Cu2HfSeS2 (P21/m)

This crystal was derived from Cu2HfS3 (P21/m; itself a constructed crystal) by replacing 33.3% of the S by Se in an ordered pattern.

We optimised the atoms and lattice with plane-wave r2SCAN in VASP, keeping the symmetry. We then ran the hybrid HSE06 (VASP) on the result. For comparison we relaxed it with PBEsol (GPAW).

Computing times, on virtual CPUs of a shared AMD EPYC server
Method | k-points | One run
r2SCAN (VASP) | 4×7×3 | not given
PBEsol (GPAW) | 4×7×3 | 3 min on 2 CPUs
B1WC (VASP) | 2×4×1 | not given
HSE06 (VASP) | 2×4×1 | not given
One run is the wall time to compute the 12-atom cell from scratch, at fixed geometry with those k-points, plus any analysis of its bands, orbitals and charges, which differs between methods.

The formation energy's elemental references include the S8 molecule. Optical values are for the mean permittivity over polarisations, from direct transitions, broadened by 0.1 eV or more, and lack excitons, local fields and phonons. They have a k-mesh of their own (6×10×4), which can leave them a few per cent off. For HSE06 they come from the transitions of r2SCAN, all moved by the difference between the direct gaps, which can jump by a few tenths of an eV where that gap changes its k-point or its bands. The onset of absorption is not the band gap. In tests on known crystals, it was typically 23% too low in PBEsol and 8% too low in r2SCAN, but 9% too high with the hybrid HSE06. In tests on transparent crystals, the index at 589 nm was typically 11% too high in PBEsol and 6% too high in r2SCAN, and 3 or 4% off with the hybrid HSE06.

data_Cu2HfSeS2
_symmetry_space_group_name_H-M 'P21/m'
_symmetry_Int_Tables_number 11
_cell_length_a 6.387
_cell_length_b 3.73
_cell_length_c 10.191
_cell_angle_alpha 90
_cell_angle_beta 94.07
_cell_angle_gamma 90
loop_
_atom_site_label
_atom_site_fract_x
_atom_site_fract_y
_atom_site_fract_z
S1 0.8081 0.25 0.3723
Se1 0.2947 0.75 0.2486
S2 0.2027 0.25 0.9415
Cu1 0.0536 0.75 0.4141
Cu2 0.3296 0.25 0.7385
Hf1 0.0149 0.25 0.1717

At 0 K, the machine-learned potential PET-MAD-S 1.6 finds no imaginary vibration in a supercell of 48 atoms. Its r2SCAN energy of mixing from Cu2HfS3 and Cu2HfSe3 in the P21/m structure is +8 meV/atom.

Property | Method and value
Band gap (eV) | r2SCAN gives 0.77, HSE06 gives 1.45, PBEsol gives 0.43
Formation energy (eV/atom) | r2SCAN gives −0.971, PBEsol gives −0.842
Volume per atom (Å³) | r2SCAN gives 20.18, PBEsol gives 19.64
Onset of strong absorption (10 per μm), in eV | r2SCAN gives 2.08, HSE06 gives 2.66, PBEsol gives 1.78
Reflectance at 589 nm (%) | r2SCAN gives 35.5, HSE06 gives 28.3, PBEsol gives 40.7

In r2SCAN the gap is indirect; the valence edge is mainly Cu d and S p; the conduction edge is mainly Hf d.